Relaxed surfaces of SrMg11Pt (C2/m)

Miller indices refer to the conventional cell with roughly a = 5.7 Å, b = 14.5 Å, c = 7.8 Å, beta = 110.0°. A slab's termination, or an adsorbate's site, needn't be the most stable one. Unless it was free, the lattice is the bulk crystal's, which may come from another functional.

A (110) slab with N added as an adsorbate (22 Mg, 1 N, 2 Pt and 2 Sr atoms), relaxed in RPBE with the first 14 atoms held:
27
Lattice="7.8513 0 0 -1.0209 7.8265 0 0 0 24.2307" pbc="T T F"
Mg 2.972 4.03 6.531
Mg 0.435 0.214 6.864
Mg 6.702 4.446 7.091
Mg 3.228 1.168 7.45
Mg 4.457 6.623 7.395
Pt 0.961 2.811 7.81
Mg 1.287 5.921 8.26
Mg 6.279 1.657 8.431
Mg 1.306 1.119 9.923
Mg -0.158 3.809 10.044
Sr 3.768 3.809 10.044
Mg 3.257 7.722 10.044
Mg 6.23 6.498 10.164
Mg 1.158 6.014 11.567
Mg 6.122 1.889 11.904
Pt 6.657 4.682 12.456
Mg 3.198 0.976 12.561
Mg 4.3 6.329 12.598
Mg 1.159 3.144 12.664
Mg -0.726 7.767 13.121
Mg 4.176 3.757 13.865
N 3.994 5.907 14.675
Mg 7.006 2.707 14.809
Mg 5.068 0.216 14.967
Mg 5.998 5.656 15.005
Mg 2.072 1.61 15.33
Sr 1.686 5.627 15.259

A (110) slab with N added as an adsorbate (22 Mg, 1 N, 2 Pt and 2 Sr atoms), relaxed in RPBE with the first 14 atoms held:
27
Lattice="7.8513 0 0 -1.0209 7.8265 0 0 0 24.2307" pbc="T T F"
Mg 2.972 4.03 6.531
Mg 0.435 0.214 6.864
Mg 6.702 4.446 7.091
Mg 3.228 1.168 7.45
Mg 4.457 6.623 7.395
Pt 0.961 2.811 7.81
Mg 1.287 5.921 8.26
Mg 6.279 1.657 8.431
Mg 1.306 1.119 9.923
Mg -0.158 3.809 10.044
Sr 3.768 3.809 10.044
Mg 3.257 7.722 10.044
Mg 6.23 6.498 10.164
Mg 1.158 6.014 11.567
Mg 6.091 1.994 12.013
Pt 6.64 4.79 12.478
Mg 3.2 0.822 12.596
Mg 1.245 3.193 12.644
Mg 4.243 6.261 12.574
Mg -0.821 7.664 13.109
Mg 3.867 3.444 14.074
N 1.661 3.367 14.724
Mg 7.322 3.204 14.774
Mg 5.323 0.69 14.937
Mg 5.732 5.741 15.098
Mg 1.951 1.443 15.331
Sr 1.675 5.731 15.27

A (110) slab with N added as an adsorbate (22 Mg, 1 N, 2 Pt and 2 Sr atoms), relaxed in RPBE with the first 18 atoms held:
27
Lattice="7.8513 0 0 -1.0209 7.8265 0 0 0 24.2307" pbc="T T F"
Mg 2.101 1.733 6.417
Sr 1.722 5.721 6.543
Mg 5.774 5.754 6.576
Mg 5.205 0.622 6.705
Mg 7.114 3.005 6.856
Mg 4.292 3.51 8.027
Mg -0.724 7.722 8.472
Mg 3.257 0.848 9.129
Mg 1.158 3.136 9.093
Pt 6.673 4.761 9.129
Mg 4.336 6.386 9.165
Mg 6.23 1.852 9.838
Mg 1.158 6.014 10.164
Mg 6.23 6.498 11.567
Mg -0.158 3.809 11.687
Sr 3.768 3.809 11.687
Mg 3.257 7.722 11.687
Mg 1.306 1.119 11.807
Mg 6.17 1.741 13.326
Mg 1.141 5.869 13.567
Pt 0.899 2.936 13.917
N 4.684 3.017 14.102
Mg 3.321 1.413 14.208
Mg 4.464 6.787 14.404
Mg 6.304 4.27 14.55
Mg 0.475 0.452 14.917
Mg 3.17 4.093 15.017

A (110) slab (22 Mg, 2 Pt and 2 Sr atoms), relaxed in RPBE with the first 14 atoms held:
26
Lattice="7.8513 0 0 -1.0209 7.8265 0 0 0 24.2307" pbc="T T F"
Mg 2.972 4.03 6.531
Mg 0.435 0.214 6.864
Mg 6.702 4.446 7.091
Mg 3.228 1.168 7.45
Mg 4.457 6.623 7.395
Pt 0.961 2.811 7.81
Mg 1.287 5.921 8.26
Mg 6.279 1.657 8.431
Mg 1.306 1.119 9.923
Mg -0.158 3.809 10.044
Sr 3.768 3.809 10.044
Mg 3.257 7.722 10.044
Mg 6.23 6.498 10.164
Mg 1.158 6.014 11.567
Mg 6.202 1.837 11.87
Pt 6.669 4.733 12.538
Mg 3.195 0.834 12.618
Mg 1.222 3.147 12.632
Mg 4.306 6.334 12.566
Mg -0.755 7.697 13.21
Mg 4.294 3.474 13.686
Mg 7.12 2.995 14.805
Mg 5.219 0.592 14.956
Mg 5.772 5.728 15.121
Sr 1.724 5.716 15.188
Mg 2.083 1.726 15.324

A (110) slab (33 Mg, 3 Pt and 3 Sr atoms), relaxed in r2SCAN with the first 13 atoms held:
39
Lattice="7.7314 0 0 -1.0076 7.7069 0 0 0 29.1183" pbc="T T F"
Mg 1.275 1.09 12.731
Mg -0.165 3.738 12.856
Sr 3.701 3.738 12.856
Mg 3.197 7.591 12.856
Mg 6.127 6.385 12.98
Mg 1.126 5.907 14.355
Mg 6.127 1.813 14.678
Mg 4.261 6.27 15.335
Mg 3.197 0.818 15.371
Mg 1.126 3.073 15.408
Pt 6.559 4.672 15.371
Mg -0.74 7.531 16.064
Mg 4.261 3.437 16.387
Mg 5.354 5.769 7.675
Mg 1.721 1.826 7.849
Sr 5.725 1.844 7.767
Mg 2.275 6.868 8.007
Mg 0.393 4.527 8.193
Mg 3.177 4.038 9.263
Mg -0.589 7.599 9.716
Mg 6.203 4.361 10.318
Mg 4.266 6.643 10.328
Mg 3.169 1.236 10.361
Pt 0.833 2.772 10.359
Mg 1.295 5.65 11.051
Mg 6.279 1.551 11.367
Mg 6.993 2.91 17.716
Mg 5.103 0.57 17.918
Mg 2.12 1.767 17.944
Mg 5.651 5.562 17.872
Sr 1.71 5.597 17.985
Mg 0.188 0.021 19.458
Mg 4.15 3.499 19.614
Pt 4.413 6.565 19.996
Mg 3.203 0.468 20.423
Mg 0.961 2.851 20.522
Mg 6.479 5.021 20.827
Mg 5.942 1.375 21.002
Mg 2.567 5.357 21.392

A (110) slab (66 Mg, 6 Pt and 6 Sr atoms), relaxed in r2SCAN with the first 30 atoms held:
78
Lattice="7.7725 0 0 2.0045 15.3324 0 0 0 30.4935" pbc="T T F"
Mg 6.713 5.784 12.731
Mg 7.715 13.45 12.731
Mg 2.006 1.356 13.054
Mg 3.008 9.022 13.054
Pt 4.784 0.557 13.747
Mg 6.667 2.628 13.711
Mg 1.399 4.39 13.747
Pt 5.787 8.223 13.747
Mg 7.67 10.295 13.711
Mg 2.402 12.056 13.747
Mg 3.904 6.151 13.784
Mg 4.906 13.817 13.784
Mg 8.565 7.424 14.44
Mg 9.567 15.09 14.44
Mg 3.858 2.996 14.763
Mg 4.86 10.662 14.763
Mg 3.03 0.35 16.138
Mg 4.032 8.016 16.138
Mg 5.842 1.435 16.263
Mg 2.456 5.268 16.263
Sr 6.343 5.268 16.263
Mg 6.844 9.101 16.263
Mg 3.459 12.934 16.263
Sr 7.345 12.934 16.263
Mg 0.881 2.519 16.387
Mg 1.883 10.185 16.387
Mg 1.055 7.54 17.762
Mg 2.057 15.206 17.762
Mg 4.12 3.112 18.085
Mg 5.122 10.778 18.085
Mg 5.553 11.994 7.726
Mg 2.245 14.824 8.091
Mg 4.244 0.47 8.248
Mg 5.353 8.295 8.362
Mg 6.709 2.283 8.607
Mg 2.26 4.221 8.563
Mg 8.541 6.949 8.561
Mg 7.811 10.129 8.625
Mg 2.7 11.983 8.696
Mg 5.829 5.337 8.878
Pt 4.592 13.946 9.144
Pt 3.442 6.479 9.198
Mg 7.624 13.376 9.493
Mg 2.663 8.961 9.658
Mg 1.709 1.293 9.765
Mg 7.999 3.635 10.974
Sr 5.215 11.195 11.113
Sr 4.225 3.461 11.247
Mg 4.804 7.419 11.23
Mg 9.064 11.14 11.187
Mg 2.864 13.9 11.213
Mg 5.789 15.101 11.242
Mg 6.623 0.771 11.437
Mg 1.938 6.259 11.355
Mg 7.596 8.441 11.439
Pt 6.928 2.307 18.743
Mg 5.037 0.167 18.797
Mg 0.996 4.419 18.758
Mg 3.538 6.204 18.808
Mg 6.052 7.82 18.831
Pt 7.892 9.967 18.798
Mg 1.978 12.083 18.768
Mg 4.531 13.873 18.793
Mg 1.942 1.514 19.398
Mg 2.908 9.179 19.398
Mg 5.999 4.767 19.826
Mg 6.978 12.468 19.843
Mg 5.161 2.083 20.929
Mg 6.074 9.749 20.965
Mg 3.047 4.186 21.076
Mg 4.072 12.018 21.148
Mg 7.979 3.053 21.275
Mg 8.926 10.76 21.305
Sr 8.544 7.048 21.392
Sr 9.468 14.71 21.363
Mg 5.539 14.876 21.441
Mg 4.644 6.933 21.518
Mg 3.465 9.385 22.548

A (001) slab (22 Mg, 2 Pt and 2 Sr atoms), relaxed in r2SCAN with the first 11 atoms held:
26
Lattice="5.7329 0 0 2.8664 7.2246 0 0 0 28.2251" pbc="T T F"
Pt 1.508 0 11.319
Mg 4.374 0 11.319
Mg 2.896 2.438 12.302
Mg 5.762 4.786 12.302
Mg 5.943 1.511 13.287
Mg 3.077 5.713 13.287
Sr 3.015 0 14.938
Mg 1.582 3.612 14.938
Mg 4.448 3.612 14.938
Mg 5.82 1.511 16.589
Mg 2.953 5.713 16.589
Sr 0.02 0 7.745
Mg 4.331 3.532 7.7
Mg 7.197 3.693 7.7
Mg 2.807 1.541 9.39
Mg 5.673 5.683 9.39
Mg 5.843 2.441 10.325
Mg 2.977 4.784 10.325
Mg 3.109 2.456 17.516
Mg 5.975 4.768 17.516
Pt 4.528 0 18.536
Mg 1.655 0 18.562
Mg 6.038 2.497 19.536
Mg 3.171 4.728 19.536
Mg 3.341 1.59 20.397
Mg 6.208 5.634 20.397

A (021) slab (22 Mg, 2 Pt and 2 Sr atoms), relaxed in r2SCAN with the first 12 atoms held:
26
Lattice="5.7329 0 0 -0.1488 10.2267 0 0 0 24.2379" pbc="T T F"
Mg -0.062 5.003 10.072
Mg 1.508 2.542 10.393
Pt 4.374 2.542 10.393
Mg 1.433 7.656 10.393
Mg 4.3 7.656 10.393
Mg 3.077 0.082 10.714
Mg 2.986 4.961 11.425
Mg 0.029 3.569 12.813
Mg 3.077 2.217 12.853
Sr 0 10.208 12.95
Mg 2.805 7.972 13.047
Mg 0.12 6.619 13.086
Mg -0.029 7.407 7.686
Sr 2.845 5.156 7.802
Mg -0.025 2.893 7.903
Mg 2.831 8.774 7.863
Mg 3.011 1.61 8.076
Mg 0.049 0.101 9.174
Mg 2.94 5.179 14.497
Pt 1.324 7.769 15.193
Mg 2.823 10.14 15.219
Mg 1.536 2.553 15.505
Mg 4.453 2.596 15.633
Mg 4.16 7.608 15.719
Mg 0.337 5.35 15.927
Mg 0.123 9.933 16.347

A (111) slab (66 Mg, 6 Pt and 6 Sr atoms), relaxed in r2SCAN:
78
Lattice="11.6519 0 0 -5.4403 14.25 0 0 0 26.233" pbc="T T F"
Mg -2.869 12.763 7.799
Mg 3.444 11.964 7.883
Mg 1.97 1.82 8.271
Mg -3.242 9.579 8.345
Mg 4.257 9.08 8.374
Mg 5.23 2.362 8.483
Mg 3.482 4.916 8.748
Mg 6.233 11.769 8.906
Mg 10.521 0.15 9.101
Mg -1.216 7.035 9.182
Mg 1.979 14.228 9.239
Sr 0.338 10.573 9.283
Sr 8.94 3.445 9.405
Mg 7.175 6.917 9.413
Mg 1.835 7.234 9.351
Mg -1.17 14.051 9.821
Pt -3.934 14.079 9.85
Pt 4.55 7.076 10.058
Mg 5.732 4.653 10.59
Mg -2.88 11.698 10.596
Mg 6.054 9.428 10.709
Mg 3.084 2.6 10.825
Mg 0.389 4.777 10.933
Mg 3.449 11.901 10.988
Mg 0.189 1.788 11.211
Mg -2.578 8.725 11.223
Mg 6.061 1.646 11.321
Mg 3.124 8.96 11.362
Mg 6.131 12.994 11.81
Mg -2.143 5.836 11.948
Mg 3.029 5.855 11.914
Mg 9.033 0.988 12.048
Mg 0.365 8.12 12.089
Mg 0.962 12.967 12.053
Mg 7.716 3.584 12.802
Mg -0.869 10.716 12.795
Pt -1.205 3.417 13.01
Sr 6.157 7.008 13.117
Mg 7.632 10.514 13.061
Sr -2.389 14.133 13.117
Mg 4.682 3.502 13.172
Pt 1.867 10.599 13.223
Mg 1.531 3.3 13.438
Mg 4.599 10.431 13.431
Mg 0.297 5.896 14.144
Mg -0.299 1.049 14.18
Mg 3.281 13.028 14.185
Mg -2.367 8.161 14.319
Mg 2.806 8.18 14.285
Mg 6.183 1.022 14.423
Mg 9.19 5.056 14.871
Mg 6.253 12.37 14.912
Mg 3.24 5.291 15.01
Mg 0.473 12.228 15.022
Mg 8.865 2.115 15.245
Mg 0.273 9.238 15.3
Mg -2.422 11.416 15.408
Mg 6.26 4.588 15.524
Mg 3.542 2.318 15.637
Mg 6.582 9.363 15.643
Pt 7.764 6.94 16.175
Mg -3.608 14.215 16.412
Pt -0.844 14.187 16.383
Mg 5.139 7.099 16.82
Sr 3.374 10.571 16.828
Mg -1.173 6.782 16.882
Sr 0.324 3.443 16.95
Mg 4.894 14.038 16.994
Mg 1.878 6.981 17.051
Mg 1.793 13.866 17.132
Mg 6.081 2.247 17.327
Mg -2.82 9.1 17.485
Mg 7.084 11.654 17.75
Mg 3.904 4.437 17.888
Mg 8.057 4.936 17.859
Mg -1.308 12.196 17.962
Mg 3.531 1.253 18.434
Mg 8.87 2.052 18.35

A (11-1) slab (33 Mg, 3 Pt and 3 Sr atoms), relaxed in r2SCAN with the first 15 atoms held:
39
Lattice="7.7725 0 0 -1.112 7.7617 0 0 0 29.936" pbc="T T F"
Mg 3.219 4.204 12.298
Mg -0.916 7.512 12.669
Mg 6.029 4.606 13.337
Mg 0.715 2.886 13.467
Mg 4.045 6.767 13.467
Mg 3.174 1.166 13.597
Mg 1.233 6.022 14.265
Mg 5.983 1.569 14.636
Mg 5.767 6.671 15.942
Mg 1.322 1.025 15.961
Mg -0.342 3.848 15.952
Sr 3.544 3.848 15.952
Pt 2.988 7.729 15.952
Mg 1.105 6.128 17.267
Mg 5.855 1.675 17.638
Mg 1.184 5.856 7.99
Mg 3.067 1.121 8.359
Mg 0.473 2.698 8.406
Mg 4.155 6.956 8.646
Mg 6.077 4.677 8.671
Mg 3.198 4.161 9.391
Mg -0.784 7.436 9.604
Mg 1.818 1.872 10.959
Sr 5.675 1.925 10.97
Mg 0.144 4.794 11.025
Pt 5.1 5.802 10.976
Mg 2.302 6.914 11.014
Mg 3.079 1.016 18.34
Mg 1.017 3.153 18.376
Mg 3.877 6.533 18.418
Mg 6.301 4.805 18.596
Mg 0.36 0.012 19.131
Mg 3.915 3.505 19.882
Pt 1.751 1.983 20.512
Mg 6.761 2.289 20.611
Mg 5.178 6.249 21.217
Mg 3.957 0.698 21.262
Sr 1.211 5.093 21.263
Mg 0.788 0.415 22.281
